Relaxed surfaces of Pt5AlP (P4/mmm)

Miller indices refer to the conventional cell with roughly a = 3.9 Å, c = 6.8 Å. A slab's termination, or an adsorbate's site, needn't be the most stable one. Unless it was free, the lattice is the bulk crystal's, which may come from another functional.

A (001) slab (4 Al, 4 P and 20 Pt atoms), relaxed in RPBE:
28
Lattice="5.6093 0 0 0 5.6093 0 0 0 28.0422" pbc="T T F"
P 0 0 7.413
Pt 1.436 1.436 8.599
Pt 4.174 1.436 8.599
Pt 1.436 4.174 8.599
Pt 4.174 4.174 8.599
Al 2.805 0 10.477
Al 0 2.805 10.477
Pt 0 0 10.573
Pt 2.805 2.805 10.576
Pt 1.397 1.397 12.55
Pt 4.212 1.397 12.55
Pt 1.397 4.212 12.55
Pt 4.212 4.212 12.55
P 2.805 2.805 13.991
P 0 0 14.051
Pt 1.408 1.408 15.492
Pt 4.201 1.408 15.492
Pt 1.408 4.201 15.492
Pt 4.201 4.201 15.492
Pt 0 0 17.466
Pt 2.805 2.805 17.469
Al 2.805 0 17.565
Al 0 2.805 17.565
Pt 1.369 1.369 19.443
Pt 4.24 1.369 19.443
Pt 1.369 4.24 19.443
Pt 4.24 4.24 19.443
P 2.805 2.805 20.63

A (001) slab with H added as an adsorbate (4 Al, 1 H, 4 P and 20 Pt atoms), relaxed in RPBE with the first 23 atoms held:
29
Lattice="5.6093 0 0 0 5.6093 0 0 0 28.0422" pbc="T T F"
P 0 0 6.163
Pt 1.436 1.436 7.349
Pt 4.174 1.436 7.349
Pt 1.436 4.174 7.349
Pt 4.174 4.174 7.349
Al 2.805 0 9.227
Al 0 2.805 9.227
Pt 0 0 9.323
Pt 2.805 2.805 9.326
Pt 1.397 1.397 11.3
Pt 4.212 1.397 11.3
Pt 1.397 4.212 11.3
Pt 4.212 4.212 11.3
P 2.805 2.805 12.741
P 0 0 12.801
Pt 1.408 1.408 14.242
Pt 4.201 1.408 14.242
Pt 1.408 4.201 14.242
Pt 4.201 4.201 14.242
Pt 0 0 16.216
Pt 2.805 2.805 16.219
Al 2.805 0 16.315
Al 0 2.805 16.315
Pt 1.362 1.378 18.188
Pt 4.216 1.394 18.232
Pt 1.362 4.231 18.188
Pt 4.216 4.216 18.232
H 4.63 0 19.216
P 2.747 2.805 19.432

A (001) slab with H added as an adsorbate (4 Al, 1 H, 4 P and 20 Pt atoms), relaxed in RPBE with the first 23 atoms held:
29
Lattice="5.6093 0 0 0 5.6093 0 0 0 28.0422" pbc="T T F"
P 0 0 6.163
Pt 1.436 1.436 7.349
Pt 4.174 1.436 7.349
Pt 1.436 4.174 7.349
Pt 4.174 4.174 7.349
Al 2.805 0 9.227
Al 0 2.805 9.227
Pt 0 0 9.323
Pt 2.805 2.805 9.326
Pt 1.397 1.397 11.3
Pt 4.212 1.397 11.3
Pt 1.397 4.212 11.3
Pt 4.212 4.212 11.3
P 2.805 2.805 12.741
P 0 0 12.801
Pt 1.408 1.408 14.242
Pt 4.201 1.408 14.242
Pt 1.408 4.201 14.242
Pt 4.201 4.201 14.242
Pt 0 0 16.216
Pt 2.805 2.805 16.219
Al 2.805 0 16.315
Al 0 2.805 16.315
Pt 1.367 1.367 18.201
Pt 4.243 1.367 18.201
Pt 1.367 4.243 18.201
Pt 4.243 4.243 18.201
P 2.805 2.805 19.344
H 2.805 2.805 20.773

A (001) slab with H added as an adsorbate (4 Al, 1 H, 4 P and 20 Pt atoms), relaxed in RPBE with the first 23 atoms held:
29
Lattice="5.6093 0 0 0 5.6093 0 0 0 28.0422" pbc="T T F"
P 0 0 6.163
Pt 1.436 1.436 7.349
Pt 4.174 1.436 7.349
Pt 1.436 4.174 7.349
Pt 4.174 4.174 7.349
Al 2.805 0 9.227
Al 0 2.805 9.227
Pt 0 0 9.323
Pt 2.805 2.805 9.326
Pt 1.397 1.397 11.3
Pt 4.212 1.397 11.3
Pt 1.397 4.212 11.3
Pt 4.212 4.212 11.3
P 2.805 2.805 12.741
P 0 0 12.801
Pt 1.408 1.408 14.242
Pt 4.201 1.408 14.242
Pt 1.408 4.201 14.242
Pt 4.201 4.201 14.242
Pt 0 0 16.216
Pt 2.805 2.805 16.219
Al 2.805 0 16.315
Al 0 2.805 16.315
Pt 1.379 1.379 18.194
Pt 4.235 1.374 18.219
Pt 1.374 4.235 18.219
Pt 4.221 4.221 18.222
H 5.314 5.314 18.973
P 2.788 2.788 19.426

A (001) slab with CO added as an adsorbate (4 Al, 1 C, 1 O, 4 P and 20 Pt atoms), relaxed in RPBE with the first 23 atoms held:
30
Lattice="5.6093 0 0 0 5.6093 0 0 0 28.0422" pbc="T T F"
P 0 0 6.163
Pt 1.436 1.436 7.349
Pt 4.174 1.436 7.349
Pt 1.436 4.174 7.349
Pt 4.174 4.174 7.349
Al 2.805 0 9.227
Al 0 2.805 9.227
Pt 0 0 9.323
Pt 2.805 2.805 9.326
Pt 1.397 1.397 11.3
Pt 4.212 1.397 11.3
Pt 1.397 4.212 11.3
Pt 4.212 4.212 11.3
P 2.805 2.805 12.741
P 0 0 12.801
Pt 1.408 1.408 14.242
Pt 4.201 1.408 14.242
Pt 1.408 4.201 14.242
Pt 4.201 4.201 14.242
Pt 0 0 16.216
Pt 2.805 2.805 16.219
Al 2.805 0 16.315
Al 0 2.805 16.315
Pt 1.387 1.355 18.165
Pt 4.223 1.355 18.165
Pt 1.392 4.183 18.312
Pt 4.217 4.183 18.312
P 2.805 2.646 19.524
C 0 4.628 19.749
O 0 4.863 20.901

A (001) slab with CO added as an adsorbate (4 Al, 1 C, 1 O, 4 P and 20 Pt atoms), relaxed in RPBE with the first 23 atoms held:
30
Lattice="5.6093 0 0 0 5.6093 0 0 0 28.0422" pbc="T T F"
P 0 0 6.163
Pt 1.436 1.436 7.349
Pt 4.174 1.436 7.349
Pt 1.436 4.174 7.349
Pt 4.174 4.174 7.349
Al 2.805 0 9.227
Al 0 2.805 9.227
Pt 0 0 9.323
Pt 2.805 2.805 9.326
Pt 1.397 1.397 11.3
Pt 4.212 1.397 11.3
Pt 1.397 4.212 11.3
Pt 4.212 4.212 11.3
P 2.805 2.805 12.741
P 0 0 12.801
Pt 1.408 1.408 14.242
Pt 4.201 1.408 14.242
Pt 1.408 4.201 14.242
Pt 4.201 4.201 14.242
Pt 0 0 16.216
Pt 2.805 2.805 16.219
Al 2.805 0 16.315
Al 0 2.805 16.315
Pt 1.398 1.398 18.185
Pt 4.191 4.191 18.241
Pt 4.249 1.352 18.269
Pt 1.352 4.249 18.269
P 2.765 2.765 19.488
C 5.376 5.376 19.493
O 5.482 5.482 20.675
